Relaxed structures: amorphous SiO2/HfO2 with an oxide layer of 50% Po and 50% Ra

Each slab has the added oxide between SiO2 below and HfO2 above. Learned potentials melted, quenched and relaxed it. DFT then relaxed only its middle, for up to 12 steps.

A slab (Hf24O108Po4Ra4Si24), relaxed in r2SCAN:
164
Lattice="10.5 0 0 0 10.5 0 0 0 30" pbc="T T F"
O 8.038 7.598 5.335
O 1.297 8.131 5.42
O 9.515 9.741 5.358
O 1.614 5.299 5.538
O 1.598 0.231 5.585
O 8.597 4.931 5.721
O 2.584 2.646 5.834
O 6.602 9.758 5.814
Si 0.568 9.525 5.918
Si 8.099 9.102 5.965
O 4.185 0.449 6.296
O 0.085 3.268 6.332
Si 1.607 3.85 6.342
Si 8.619 6.443 6.299
Si 1.216 6.733 6.261
Si 2.69 1.112 6.418
O 10.165 6.702 6.701
Si 9.147 3.828 6.796
O 7.977 2.748 6.962
Si 5.559 10.349 6.954
O 0.426 9.484 7.544
O 2.138 6.81 7.596
O 8.351 9.051 7.577
O 6.371 1.012 7.701
O 7.773 6.522 7.672
O 2.039 4.202 7.861
O 2.243 1.185 7.987
O 9.152 0.88 8.162
Si 7.746 1.691 8.158
O 5.19 9.317 8.185
O 9.245 4.48 8.304
Si 9.56 9.828 8.332
Si 2.451 5.575 8.609
O 6.657 4.666 8.931
Si 8.066 5.465 8.852
O 4.051 5.562 8.854
Si 2.586 1.159 9.548
Si 5.235 4.839 9.732
Si 5.051 9.772 9.72
O 4.079 0.548 9.839
O 7.611 2.041 9.753
O 1.539 5.689 9.931
O 9.705 9.394 9.864
O 2.431 2.594 10.242
O 8.377 6.214 10.261
O 1.669 0.095 10.373
O 4.912 3.423 10.368
O 6.426 10.28 10.414
O 4.617 8.426 10.495
Si 7.276 1.037 10.972
O 5.429 5.889 10.967
Si 1.627 5.704 11.548
Si 5.268 7.361 11.521
Si 9.568 9.554 11.454
O 8.519 0.277 11.733
Si 8.165 6.874 11.724
O 1.996 7.257 11.908
O 6.794 7.769 11.881
Si 1.753 0.072 11.997
Po 3.581 2.929 11.973
O 2.921 4.829 12.006
O 9.234 8.079 12.01
O 6.524 1.803 12.166
O 0.327 5.254 12.356
O 0.297 9.976 12.424
O 2.905 9.595 12.591
O 1.948 1.509 12.656
O 4.435 7.572 12.905
O 8.311 5.843 12.957
Si 2.839 8.02 13.047
O 5.596 3.75 13.63
Si 6.513 2.396 13.702
Po 5.917 9.758 13.989
Po 9.998 6.219 14.143
Ra 10.375 1.834 14.375
O 7.891 2.577 14.417
O 5.615 1.185 14.461
O 3.219 3.268 14.456
O 2.268 7.776 14.509
Si 4.551 4.089 14.912
O 4.131 5.651 15.139
O 10.293 4.559 15.17
O 4.486 9.332 15.293
O 7.403 9.592 15.306
O 8.442 6.754 15.589
O 5.241 3.534 16.26
Po 3.818 7.521 16.257
Ra 7.811 4.251 16.631
Hf 7.717 8.194 16.724
O 0.361 1.308 16.848
Ra 2.097 3.993 16.758
O 5.811 7.363 16.808
Ra 5.095 0.9 17.595
O 9.393 8.578 17.616
O 3.902 8.827 17.999
O 3.818 2.961 18.65
O 6.786 9.106 18.558
Hf 0.141 1.046 18.725
O 3.992 5.984 18.68
O 9.281 2.815 18.765
O 6.588 2.874 18.772
O 9.242 5.947 18.84
O 1.253 6.036 18.793
O 6.544 5.975 18.895
O 1.045 9.579 18.912
O 1.268 2.755 19.001
Hf 5.261 7.674 19.054
Hf 10.468 7.741 19.081
Hf 5.174 4.323 19.266
Hf 10.401 4.365 19.478
O 8.92 0.55 19.764
O 3.674 0.675 20.034
Hf 7.805 2.505 20.277
Hf 2.751 2.483 20.362
Hf 2.644 6.105 20.369
Hf 7.865 6.078 20.413
O 8.979 7.961 20.406
Hf 2.496 9.613 20.351
Hf 7.667 9.617 20.362
O 3.752 7.899 20.453
O 3.793 4.363 20.738
O 6.616 0.829 20.841
O 1.252 0.876 20.811
O 8.973 4.313 20.817
O 1.225 7.756 20.81
O 6.446 7.805 20.816
O 6.494 4.32 20.87
O 1.276 4.446 20.907
O 2.413 2.587 22.494
O 7.665 2.587 22.498
O 2.415 6.087 22.491
O 7.667 6.086 22.497
O 2.415 9.588 22.492
O 7.665 9.587 22.496
O 5.135 2.585 22.688
O 10.385 2.588 22.689
O 5.139 6.086 22.688
O 10.386 6.088 22.688
O 5.137 9.587 22.689
O 10.386 9.587 22.685
Hf 1.001 0.838 22.976
Hf 6.253 0.837 22.981
Hf 1 4.339 22.975
Hf 6.252 4.335 22.979
Hf 1.002 7.837 22.973
Hf 6.253 7.837 22.978
Hf 3.664 2.585 24.079
Hf 8.915 2.586 24.082
Hf 3.665 6.086 24.075
Hf 8.916 6.087 24.081
Hf 3.665 9.585 24.078
Hf 8.918 9.586 24.079
O 2.369 4.341 24.449
O 2.371 7.84 24.448
O 2.37 0.839 24.45
O 4.812 0.836 24.505
O 7.622 0.839 24.456
O 10.063 0.835 24.502
O 4.81 4.335 24.501
O 7.62 4.338 24.455
O 10.062 4.337 24.503
O 4.812 7.835 24.501
O 7.621 7.84 24.454
O 10.064 7.837 24.501

A slab (Hf24O108Po4Ra4Si24), relaxed in r2SCAN:
164
Lattice="10.5 0 0 0 10.5 0 0 0 30" pbc="T T F"
O 3.55 8.438 5.215
O 6.117 7.909 5.277
O 8.722 7.001 5.448
O 0.806 8.001 5.41
O 2.307 5.9 5.656
Si 2.321 7.546 5.837
O 5.354 0.035 5.874
O 6.654 5.325 5.918
Si 4.986 8.916 5.902
Si 7.18 6.887 6.007
O 6.625 2.439 6.279
Si 10.06 7.42 6.314
O 7.717 10.283 6.743
Si 6.469 0.862 6.799
O 0.992 3.598 6.85
Si 6.401 3.985 6.86
Si 1.484 5.181 6.905
O 0.138 6.085 7.075
O 4.889 4.062 7.43
O 9.618 8.591 7.366
O 7.299 7.582 7.493
O 2.421 7.739 7.452
O 4.834 8.659 7.508
Si 8.091 9.01 7.73
O 7.447 4.266 8.059
O 2.571 5.163 8.131
Si 1.266 2.675 8.185
O 0.709 1.144 8.298
Si 3.432 8.661 8.302
O 2.777 10.134 8.295
O 6.251 1.048 8.424
O 2.889 2.609 8.376
Si 3.678 4.028 8.496
O 7.709 9.534 9.211
Si 1.662 0.193 9.307
O 5.626 6.007 9.401
O 0.678 3.413 9.535
Si 6.947 5.006 9.479
Si 6.705 0.22 9.729
O 3.845 7.986 9.717
O 0.589 9.629 9.904
O 4.021 4.11 10.037
O 8.147 5.913 10.067
O 5.329 10.156 10.362
O 2.636 0.627 10.543
Si 5.002 7.096 10.501
O 6.524 3.86 10.577
O 7.596 1.201 10.667
O 9.21 8.142 10.949
O 6.453 7.742 11.04
Si 5.041 3.447 11.101
Si 0.563 3.561 11.147
Si 4.126 0.398 11.246
Si 7.977 7.114 11.163
O 4.829 1.875 11.275
Si 10.279 9.3 11.26
O 9.725 2.704 11.6
O 0.386 5.116 11.595
Si 8.693 1.45 11.829
O 4.201 6.664 11.836
O 9.573 0.091 11.917
O 1.917 3.04 11.918
Po 1.875 6.37 12.419
O 0.85 8.875 12.41
O 4.482 4.043 12.477
O 8.147 6.563 12.649
O 3.96 10.115 12.61
Si 3.054 3.493 13.04
O 8.025 1.534 13.332
O 6.979 4.388 13.618
O 2.384 4.828 13.731
Po 5.011 8.495 13.834
Si 7.46 5.957 13.989
O 3.337 2.313 14.059
O 1.006 7.074 14.135
Si 0.539 8.662 14.052
O 9.421 8.817 14.254
O 6.296 10.003 14.303
Po 8.529 3.453 14.586
O 6.421 7.002 14.621
Hf 8.263 10.395 14.701
O 8.621 5.559 15.068
O 1.3 9.615 15.066
Po 5.055 1.766 15.388
O 3.814 8.164 15.39
O 9.2 1.497 15.675
Ra 1.334 2.349 15.871
O 3.801 0.318 15.986
O 7.324 3.081 16.07
O 7.847 9.894 16.519
Hf 2.56 9.158 16.715
O 3.998 2.818 16.755
Ra 9.11 7.426 16.99
O 5.949 1.21 17.311
Hf 8.079 1.411 17.468
O 0.474 4.088 17.492
O 1.858 0.522 17.649
O 1.268 7.952 17.594
Hf 3.961 1.038 18.105
Ra 5.956 4.572 18.051
O 3.805 9.522 18.345
O 9.546 0.66 18.642
O 7.595 6.285 18.817
O 7.771 2.774 18.854
O 2.537 2.49 19.092
O 2.439 5.93 19.215
Hf 1.107 4.261 19.295
Hf 0.886 0.911 19.444
Hf 0.937 7.534 19.576
O 9.548 8.007 19.693
O 1.49 9.533 19.837
Ra 7.027 9.473 19.767
O 10.422 5.677 20.021
O 4.497 0.875 20.066
O 0.017 2.662 20.193
O 4.692 4.328 20.377
O 4.541 7.866 20.461
Hf 8.481 6.304 20.565
Hf 8.523 2.626 20.715
Hf 3.339 9.491 20.673
Hf 3.651 6.074 20.814
Hf 3.589 2.679 20.868
O 2.199 0.955 21.229
O 7.511 1.049 21.22
O 2.29 4.257 21.25
O 7.713 4.403 21.163
O 2.177 7.672 21.253
O 7.32 7.655 21.336
O 3.465 2.599 22.894
O 8.714 2.596 22.893
O 3.466 6.088 22.893
O 8.714 6.093 22.892
O 3.468 9.589 22.888
O 8.72 9.591 22.892
O 0.935 2.591 23.083
O 6.185 2.593 23.087
O 0.936 6.09 23.084
O 6.186 6.091 23.089
O 0.94 9.592 23.091
O 6.191 9.59 23.081
Hf 2.052 0.843 23.373
Hf 7.303 0.843 23.369
Hf 2.055 4.342 23.375
Hf 7.304 4.342 23.375
Hf 2.055 7.84 23.371
Hf 7.307 7.841 23.374
Hf 4.717 2.591 24.479
Hf 9.966 2.592 24.477
Hf 4.717 6.089 24.48
Hf 9.968 6.091 24.478
Hf 4.72 9.589 24.472
Hf 9.967 9.59 24.48
O 3.42 0.844 24.844
O 8.668 0.845 24.845
O 3.424 7.842 24.843
O 8.674 7.843 24.85
O 0.611 0.843 24.902
O 5.862 0.838 24.894
O 0.615 4.339 24.901
O 3.421 4.349 24.853
O 5.866 4.338 24.904
O 8.672 4.349 24.85
O 0.617 7.839 24.9
O 5.867 7.843 24.901

A slab (Hf24O108Po4Ra4Si24), relaxed in r2SCAN:
164
Lattice="10.5 0 0 0 10.5 0 0 0 30" pbc="T T F"
O 10.174 3.996 5.307
O 0.719 6.55 5.375
O 10.313 9.225 5.467
O 7.575 3.194 5.609
O 9.475 1.37 5.698
O 2.319 4.42 5.685
O 6.128 1.006 5.785
Si 0.816 5 5.939
Si 9.132 2.937 6.015
O 4.923 3.544 5.959
Si 0.765 8.012 6.078
O 2.261 8.677 6.138
O 4.152 6.164 6.227
Si 6.217 2.586 6.286
Si 10.264 0.127 6.352
O 5.412 8.695 6.361
O 3.888 0.28 6.538
Si 3.755 4.588 6.458
O 1.303 0.606 6.568
Si 5.433 10.312 6.679
Si 2.505 10.096 6.94
Si 4.936 7.294 7.104
O 0.504 5.069 7.537
O 9.269 3.171 7.619
O 6.242 6.45 7.551
O 0.287 7.834 7.623
O 9.679 10.195 7.814
O 6.409 2.52 7.911
O 3.454 4.271 8.022
O 8.171 8.088 7.972
O 6.099 10.469 8.162
Si 9.75 4.507 8.404
O 4.032 7.667 8.408
Si 9.619 8.668 8.372
O 8.523 5.543 8.53
Si 7.463 6.754 8.544
O 2.544 9.824 8.533
Si 6.594 1.3 8.972
Si 3.194 8.65 9.428
O 8.06 1.395 9.641
Si 3.222 3.934 9.559
O 2.37 2.55 9.659
O 10.241 4.402 9.946
O 9.873 8.585 9.922
O 2.287 5.124 10.119
O 7.063 6.918 10.074
O 5.681 1.069 10.333
O 2.129 7.806 10.295
O 10.483 1.611 10.377
O 4.543 3.886 10.493
O 3.991 9.47 10.538
Si 1.452 2.042 10.923
Si 0.949 4.82 10.949
Si 9.008 1.382 10.954
O 6.246 8.977 11.243
Si 5.215 10.278 11.217
O 4.902 6.338 11.331
Si 6.183 7.355 11.326
Si 9.653 8.925 11.444
O 6.857 4.495 11.664
Si 5.219 4.731 11.728
O 8.97 10.375 11.657
O 2.128 0.96 11.817
O 1.209 3.463 11.832
O 0.744 6.168 11.833
Si 1.601 7.57 11.8
O 8.82 7.738 12.111
O 8.624 2.363 12.206
O 0.591 8.811 12.185
O 4.93 0.18 12.742
O 6.574 7.073 12.912
O 2.679 7.514 12.999
O 4.807 4.208 13.206
Po 7.633 3.688 13.441
Si 8.104 7.128 13.422
Ra 3.135 1.969 13.773
O 8.529 5.57 13.792
Po 4.238 8.559 13.851
Po 9.742 10.027 14.506
O 0.492 1.205 14.71
O 8.321 8.096 14.678
O 3.209 9.995 14.807
O 8.894 3.198 15.222
O 0.401 8.676 15.435
O 4.031 7.509 15.566
O 8.879 0.342 16.126
Hf 10.162 2.037 16.326
Ra 3.295 5.211 16.483
Ra 9.313 6.305 16.523
Po 2.134 8.997 16.563
O 0.867 3.571 16.902
O 1.279 0.35 17.172
O 1.464 6.995 17.212
Ra 6.539 0.085 17.768
O 7.711 2.391 18.535
O 7.876 8.266 18.453
O 10.206 1.827 18.631
O 4.987 2.201 18.691
O 5.046 5.434 18.728
O 7.569 5.353 18.723
O 5.076 8.556 18.726
O 2.394 8.971 18.764
Hf 0.857 3.646 18.93
O 10.272 5.506 18.865
O 10.46 8.909 18.994
Hf 1.122 0.223 19.24
Hf 6.361 3.673 19.203
O 2.322 5.041 19.173
Hf 6.428 7.099 19.169
Hf 1.127 7.172 19.242
O 2.182 2.235 19.443
O 7.877 0.096 20.104
Hf 8.818 1.86 20.241
Hf 3.932 1.736 20.344
Hf 3.857 8.931 20.292
Hf 8.886 8.87 20.257
Hf 8.9 5.388 20.391
Hf 3.832 5.522 20.384
O 2.639 0.095 20.558
O 2.638 7.199 20.555
O 7.652 3.643 20.743
O 10.257 3.629 20.711
O 7.751 7.121 20.714
O 5.092 0.108 20.783
O 10.295 0.26 20.809
O 4.849 3.677 20.802
O 5.123 7.1 20.836
O 10.292 7.082 20.836
O 3.881 1.895 22.468
O 9.132 1.897 22.473
O 3.872 5.381 22.471
O 9.122 5.381 22.473
O 3.879 8.885 22.47
O 9.131 8.885 22.471
O 1.155 1.887 22.663
O 6.406 1.89 22.666
O 1.149 5.383 22.667
O 6.398 5.389 22.672
O 1.155 8.882 22.66
O 6.401 8.886 22.667
Hf 0.042 0.134 22.953
Hf 5.291 0.14 22.955
Hf 0.032 3.634 22.959
Hf 5.285 3.638 22.958
Hf 0.037 7.133 22.956
Hf 5.285 7.137 22.958
Hf 2.623 1.886 24.051
Hf 7.874 1.889 24.055
Hf 2.618 5.382 24.055
Hf 7.869 5.387 24.059
Hf 2.622 8.882 24.051
Hf 7.872 8.886 24.053
O 3.913 0.138 24.419
O 9.165 0.139 24.42
O 3.909 3.635 24.429
O 9.159 3.638 24.434
O 3.91 7.135 24.426
O 9.162 7.135 24.424
O 1.474 0.132 24.478
O 6.725 0.138 24.481
O 1.467 3.633 24.485
O 6.718 3.638 24.487
O 1.47 7.135 24.483
O 6.72 7.141 24.488

A slab (Hf24O108Po4Ra4Si24), relaxed in r2SCAN:
164
Lattice="10.5 0 0 0 10.5 0 0 0 30" pbc="T T F"
O 3.506 0.895 5.251
O 6.03 0.002 5.378
O 0.724 1.404 5.401
O 8.492 1.073 5.479
O 3.828 8.836 5.69
Si 4.524 10.298 5.914
Si 2.151 1.126 6.134
Si 7.138 0.727 6.324
Si 9.848 1.529 6.258
O 7.426 4.479 6.307
O 1.508 7.546 6.251
O 4.62 3.964 6.363
O 1.972 4.996 6.46
O 9.909 5.659 6.541
O 9.697 3.078 6.665
Si 2.565 8.672 6.734
O 6.497 2.115 6.894
Si 0.924 6.165 6.925
O 1.912 10.171 6.856
O 2.488 2.455 7.03
Si 6.124 3.7 6.966
Si 3.104 3.962 7.03
Si 8.919 4.444 7.013
O 7.571 10.186 7.507
O 4.598 0.019 7.552
O 9.974 0.565 7.571
O 3.237 8.404 8.208
Si 8.942 10.105 8.389
O 6.092 4.233 8.509
O 3.309 4.565 8.495
O 0.801 6.593 8.494
O 8.658 4.427 8.631
O 9.435 8.549 8.624
Si 4.135 9.627 8.837
O 5.482 8.776 9.188
Si 7.254 4.811 9.477
Si 0.094 7.735 9.454
O 7.008 6.437 9.678
O 8.861 0.365 9.814
O 1.102 8.9 9.934
O 3.323 10.316 10.025
Si 3.434 4.112 10.087
Si 6.336 7.872 10.22
Po 0.342 2.276 10.317
O 4.571 2.998 10.409
O 6.494 1.143 10.458
O 2.007 3.484 10.588
O 7.098 3.805 10.745
O 9.934 6.98 10.707
O 7.397 8.98 10.767
Si 7.659 0.089 10.934
Si 2.007 9.838 10.897
O 3.701 5.434 10.989
Si 5.99 2.587 11.126
O 1.234 0.727 11.284
O 5.307 7.505 11.385
O 10.046 2.909 11.919
Si 4.531 6.295 12.102
O 2.38 9.027 12.199
Si 9.551 6.98 12.293
O 8.273 0.406 12.36
O 8.105 6.255 12.444
O 5.929 2.357 12.697
O 5.617 5.318 12.783
O 0.254 6.129 13.048
O 9.524 8.45 12.96
O 3.589 6.959 13.211
Si 7.03 5.65 13.537
Si 2.993 8.463 13.627
Po 7.951 2.001 13.708
Ra 1.466 3.155 13.907
O 7.644 4.363 14.229
O 3.879 9.526 14.339
Si 0.747 6.651 14.537
O 1.715 7.948 14.532
O 6.711 6.924 14.563
O 9.82 2.119 14.795
Po 8.705 8.846 14.9
O 7.508 0.512 15.012
O 9.908 7.17 15.34
O 1.295 5.39 15.351
O 10.121 9.911 15.827
Si 6.252 7.018 16.194
Ra 5.15 0.163 16.343
O 5.835 5.432 16.423
Ra 8.945 4.889 16.476
Hf 9.945 1.319 16.621
O 7.687 7.669 16.727
O 5.045 7.943 16.664
O 1.048 2.582 16.806
Po 3.866 4.842 16.788
O 4.531 2.927 17.07
O 8.339 2.325 17.174
Ra 1.174 8.004 17.668
O 3.464 6.362 18.226
O 9.592 6.504 18.537
O 2.882 4.044 18.64
O 3.354 9.312 18.576
O 9.48 9.255 18.574
O 6.426 6.609 18.749
O 10.309 1.215 18.773
O 6.285 1.394 18.769
O 6.402 9.199 18.755
Hf 1.159 2.791 18.859
O 6.398 3.885 18.934
O 9.841 3.875 18.862
Hf 4.789 7.871 18.937
Hf 8.095 7.815 18.993
Hf 8.015 2.626 19.141
O 2.698 1.511 19.201
Hf 4.65 2.59 19.2
Hf 9.918 5.379 20.25
O 1.222 6.389 20.186
Hf 9.79 10.311 20.212
Hf 6.418 5.33 20.345
Hf 2.89 5.363 20.298
Hf 3.062 10.337 20.275
Hf 6.411 10.497 20.305
O 8.188 1.126 20.466
O 4.598 6.47 20.513
O 4.694 1.115 20.629
O 8.162 6.459 20.598
O 1.171 9.583 20.629
O 1.225 3.812 20.706
O 4.582 3.903 20.749
O 8.155 3.927 20.786
O 4.713 9.084 20.754
O 8.13 9.095 20.754
O 2.902 5.062 22.415
O 6.407 5.061 22.411
O 9.917 5.061 22.415
O 2.911 10.31 22.422
O 6.415 10.311 22.424
O 9.916 10.312 22.418
O 2.914 2.534 22.615
O 6.418 2.536 22.612
O 9.916 2.535 22.617
O 2.91 7.786 22.616
O 6.411 7.785 22.607
O 9.91 7.786 22.61
Hf 8.167 3.65 22.899
Hf 1.165 3.652 22.903
Hf 4.664 3.651 22.896
Hf 1.16 8.903 22.903
Hf 4.662 8.903 22.906
Hf 8.162 8.903 22.902
Hf 2.915 1.065 24.006
Hf 6.417 1.068 24.006
Hf 9.916 1.064 24.006
Hf 2.908 6.313 24
Hf 6.409 6.315 23.995
Hf 9.91 6.317 24
O 1.167 2.215 24.433
O 4.668 2.215 24.426
O 8.165 2.215 24.433
O 1.161 5.023 24.377
O 4.657 5.022 24.365
O 8.161 5.024 24.366
O 1.156 7.465 24.43
O 4.662 7.462 24.428
O 8.157 7.465 24.427
O 1.163 10.272 24.378
O 4.664 10.273 24.379
O 8.169 10.272 24.376

A slab (Hf24O108Po4Ra4Si24), relaxed in r2SCAN:
164
Lattice="10.5 0 0 0 10.5 0 0 0 30" pbc="T T F"
O 4.682 3.587 5.329
O 3.889 1.062 5.413
O 7.399 4.626 5.441
O 5.248 6.187 5.406
O 4.439 8.883 5.503
O 0.279 1.008 5.845
O 2.062 2.992 5.766
Si 5.783 4.693 5.824
O 9.86 3.636 6.017
Si 3.622 2.554 6.052
O 8.658 9.953 6.102
O 9.553 6.292 6.175
Si 5.192 7.603 6.201
Si 4.602 10.347 6.21
Si 0.587 2.57 6.337
Si 8.778 4.847 6.341
O 6.201 0.14 6.378
O 6.732 8.081 6.478
O 0.325 8.695 6.612
Si 10.162 10.208 6.643
Si 7.301 9.563 6.88
Si 10.303 7.266 7.266
O 5.727 4.439 7.417
O 4.367 7.405 7.571
O 3.867 2.398 7.671
O 4.069 10.345 7.755
O 8.222 4.952 7.888
O 1.017 6.368 7.882
O 0.714 2.523 7.953
O 10.142 0.188 8.197
O 9.318 7.638 8.51
O 7.586 9.566 8.483
Si 6.739 4.906 8.574
Si 4.22 1.172 8.697
Si 10.347 1.604 8.964
Si 4.479 6.776 9.044
O 5.902 6.052 9.294
O 5.669 1.131 9.415
O 3.19 5.879 9.364
Si 1.612 6.351 9.44
O 9.019 2.39 9.456
Si 8.497 8.648 9.479
O 6.777 3.717 9.655
O 3.165 1.213 9.901
O 1.605 7.868 10.038
O 4.74 8.062 10.01
O 0.669 1.229 10.284
O 7.475 7.723 10.338
Si 7.958 3.037 10.518
O 0.923 5.358 10.529
O 9.331 9.482 10.579
Si 6.041 0.857 10.968
Si 6.055 8.217 10.956
O 7.297 1.777 11.346
O 6.299 9.791 11.305
Si 3.264 0.719 11.437
O 8.49 4.186 11.495
Si 2.015 8.373 11.549
O 3.042 9.634 11.508
Si 0.655 1.635 11.843
O 4.755 1.153 11.948
O 0.434 3.199 11.988
Si 1.206 4.627 11.99
Si 9.717 9.594 12.181
O 2.786 4.512 12.287
O 2.818 7.243 12.337
O 5.756 7.327 12.258
O 0.656 8.803 12.332
O 2.164 1.374 12.405
O 10.06 0.676 12.539
Hf 4.28 5.853 12.705
Po 7.756 5.583 12.926
O 6.01 4.685 12.968
O 0.419 5.366 13.227
O 8.604 9.043 13.168
O 8.644 4.359 14.278
Ra 5.794 9.415 14.272
O 4.245 6.206 14.535
Si 10.185 4.865 14.641
O 7.412 7.013 14.902
Po 4.247 3.076 15.323
O 4.937 1.22 15.375
Po 2.359 7.228 15.401
O 0.425 3.759 15.516
O 10.106 6.21 15.516
Po 9.03 8.083 15.466
O 3.81 8.306 16.193
O 7.617 9.652 16.288
O 2.62 5.52 16.413
O 5.711 3.766 16.495
O 0.861 8.202 16.56
Ra 8.124 2.321 16.762
O 2.835 2.709 16.766
Ra 5.685 6.352 17.063
Hf 1.394 4.117 17.39
O 8.789 7.745 17.407
Ra 3.96 0.172 17.791
O 10.152 3.426 18.291
Hf 7.778 9.536 18.312
O 9.317 0.416 18.353
Hf 0.176 7.672 18.413
O 1.131 5.937 18.459
O 6.555 0.725 18.641
O 6.06 8.49 18.805
O 1.458 9.182 18.923
O 2.343 3.882 19.182
O 2.191 1.14 19.354
Hf 0.363 0.475 19.617
O 9.165 8.555 19.669
O 9.002 5.564 19.955
Hf 9.582 3.633 20.218
O 7.778 2.74 20.321
Hf 2.168 5.63 20.326
O 3.609 7.228 20.298
Hf 6.355 1.378 20.511
O 4.477 1.911 20.472
O 0.362 2.119 20.738
Hf 2.623 2.633 20.726
O 0.805 7.238 20.654
Hf 5.575 8.29 20.726
Hf 2.237 8.742 20.755
Hf 9.026 7.148 21.083
O 6.964 9.993 21.076
O 3.575 4.508 21.241
O 0.629 4.641 21.246
O 7.088 7.083 21.166
O 4.006 9.668 21.182
O 0.594 9.903 21.275
O 2.173 3.269 22.848
O 5.672 3.269 22.847
O 2.183 8.519 22.844
O 5.684 8.519 22.849
O 9.178 8.521 22.845
O 9.167 3.271 22.85
O 2.175 0.548 23.038
O 5.677 0.547 23.045
O 9.176 0.551 23.042
O 2.177 5.798 23.042
O 5.679 5.798 23.044
O 9.178 5.798 23.043
Hf 0.426 4.685 23.331
Hf 3.927 4.685 23.329
Hf 7.426 4.684 23.332
Hf 0.425 9.936 23.324
Hf 3.926 9.934 23.328
Hf 7.427 9.934 23.331
Hf 2.173 2.02 24.431
Hf 5.673 2.022 24.433
Hf 9.173 2.021 24.435
Hf 2.18 7.272 24.43
Hf 5.681 7.272 24.434
Hf 9.18 7.272 24.432
O 0.418 3.316 24.805
O 3.922 3.319 24.805
O 7.416 3.316 24.808
O 0.429 8.568 24.797
O 3.931 8.57 24.805
O 7.432 8.568 24.807
O 0.425 0.873 24.855
O 3.921 0.877 24.854
O 7.425 0.874 24.859
O 0.43 6.126 24.858
O 3.928 6.128 24.854
O 7.43 6.124 24.859

A slab (Hf24O108Po4Ra4Si24), relaxed in r2SCAN:
164
Lattice="10.5 0 0 0 10.5 0 0 0 30" pbc="T T F"
O 6.951 3.549 5.418
O 6.337 0.711 5.487
O 8.089 6.135 5.743
O 4.456 2.57 5.788
O 9.718 8.455 5.8
Si 6.037 2.273 5.929
O 7.079 8.586 5.97
O 1.895 8.942 5.952
O 0.237 0.528 6.094
Si 8.378 7.651 6.335
O 2.039 2.406 6.425
Si 7.242 4.876 6.39
Si 0.393 9.435 6.393
Si 6.135 9.835 6.409
O 3.613 6.975 6.479
O 4.548 9.423 6.459
O 5.799 5.492 6.783
Si 3.227 8.515 6.807
O 9.952 2.892 6.915
Si 0.662 1.818 7
Si 3.451 2.865 7.044
O 3.433 4.455 7.326
Si 4.321 5.8 7.349
O 6.229 2.314 7.527
O 8.01 4.345 7.734
O 8.595 7.397 7.923
O 6.647 10.227 7.906
O 0.296 9.447 8.007
Si 8.977 3.139 8.198
O 2.76 8.645 8.381
Si 6.831 1.205 8.527
O 3.767 2.085 8.461
O 0.946 1.65 8.611
O 8.358 1.677 8.629
O 4.397 6.359 8.846
Si 1.286 8.733 9.068
O 0.512 7.299 9.245
Si 9.37 7.44 9.312
O 9.746 3.596 9.596
O 5.962 1.205 9.866
Si 4.533 1.984 9.876
O 9.032 8.906 9.932
Si 0.583 2.158 10.182
O 4.883 3.507 10.225
O 8.89 6.161 10.166
O 9.788 1.071 10.442
O 1.437 3.61 10.483
O 7.484 3.898 10.511
Si 4.453 6.352 10.501
O 1.048 9.531 10.454
Si 8.898 4.624 10.692
Si 9.971 10.004 10.705
O 3.705 1.206 11.004
O 3.117 5.562 10.958
Si 6.04 4.033 11.245
O 5.731 5.631 11.208
O 4.556 7.816 11.216
O 1.241 1.473 11.575
Si 2.256 4.395 11.664
Si 2.715 1.639 12.204
O 9.481 4.656 12.169
O 7.004 8.439 12.182
O 9.566 9.614 12.223
O 3.028 3.216 12.516
Si 5.373 8.43 12.515
O 6.033 3.279 12.63
O 4.986 9.951 12.768
O 1.509 5.175 12.886
Po 10.474 6.494 12.957
Si 8.182 9.171 13.021
O 7.752 0.131 13.614
O 2.717 0.752 13.568
O 1.456 8.079 13.724
Po 5.924 1 13.938
O 5.102 7.631 13.919
O 8.838 8.089 14.015
Po 1.036 10.012 14.018
Po 5.489 4.502 14.772
O 10.158 5.94 14.824
O 6.638 2.647 15.115
O 7.307 5.326 15.136
Si 5.096 7.655 15.597
O 6.093 0.217 15.803
Hf 8.457 6.916 15.799
Ra 9.074 3.231 15.89
O 4.634 6.13 15.935
O 6.659 8.011 16.026
O 1.291 9.952 15.951
O 4.51 3.423 16.203
O 4.06 8.599 16.389
Ra 1.784 6.895 16.61
O 8.894 0.556 16.849
O 9.252 8.546 16.8
Hf 5.625 1.905 17.174
Hf 7.435 9.712 17.177
O 3.833 0.801 17.347
O 8.99 5.932 17.358
O 7.381 2.782 17.648
Hf 10.493 10.158 17.665
Ra 2.502 3.042 17.851
Hf 3.672 9.574 18.272
O 6.308 0.329 18.428
O 0.74 1.371 18.364
O 1.747 8.917 18.49
O 1.607 5.322 18.654
O 7.371 8.399 18.763
O 6.803 5.195 18.92
O 4.928 2.615 19.003
O 4.62 7.954 19.103
Hf 8.2 6.551 19.204
Hf 7.788 3.476 19.448
O 9.957 9.872 19.54
O 9.256 4.752 19.811
O 8.998 1.999 20.056
O 9.969 7.112 20.068
O 4.306 10.304 20.122
Ra 4.541 5.34 20.159
Hf 0.614 5.272 20.328
Hf 6.014 8.688 20.322
Hf 5.576 1.308 20.438
Hf 0.289 1.467 20.387
Hf 0.794 8.592 20.424
O 1.342 3.278 20.714
O 6.912 6.985 20.901
O 6.601 3.131 20.965
O 1.848 6.852 20.953
O 1.546 10.393 20.984
O 6.904 10.39 20.962
O 0.361 1.58 22.565
O 5.61 1.58 22.571
O 0.361 5.081 22.566
O 5.611 5.08 22.572
O 0.362 8.579 22.567
O 5.612 8.579 22.571
O 2.889 1.575 22.767
O 8.137 1.575 22.767
O 2.889 5.075 22.765
O 8.137 5.076 22.766
O 2.89 8.575 22.763
O 8.139 8.575 22.767
Hf 1.776 3.325 23.05
Hf 1.776 6.825 23.049
Hf 7.025 3.326 23.055
Hf 7.025 6.825 23.055
Hf 1.777 10.325 23.05
Hf 7.026 10.324 23.056
Hf 4.362 1.574 24.156
Hf 9.614 1.575 24.151
Hf 4.361 5.075 24.155
Hf 9.613 5.075 24.152
Hf 4.361 8.574 24.154
Hf 9.614 8.573 24.153
O 0.408 3.326 24.522
O 5.657 3.327 24.529
O 0.409 6.828 24.524
O 5.657 6.828 24.529
O 0.408 10.329 24.523
O 5.657 10.327 24.528
O 3.216 3.326 24.578
O 8.468 3.326 24.578
O 3.216 6.825 24.577
O 8.468 6.824 24.58
O 3.217 10.325 24.578
O 8.469 10.325 24.579
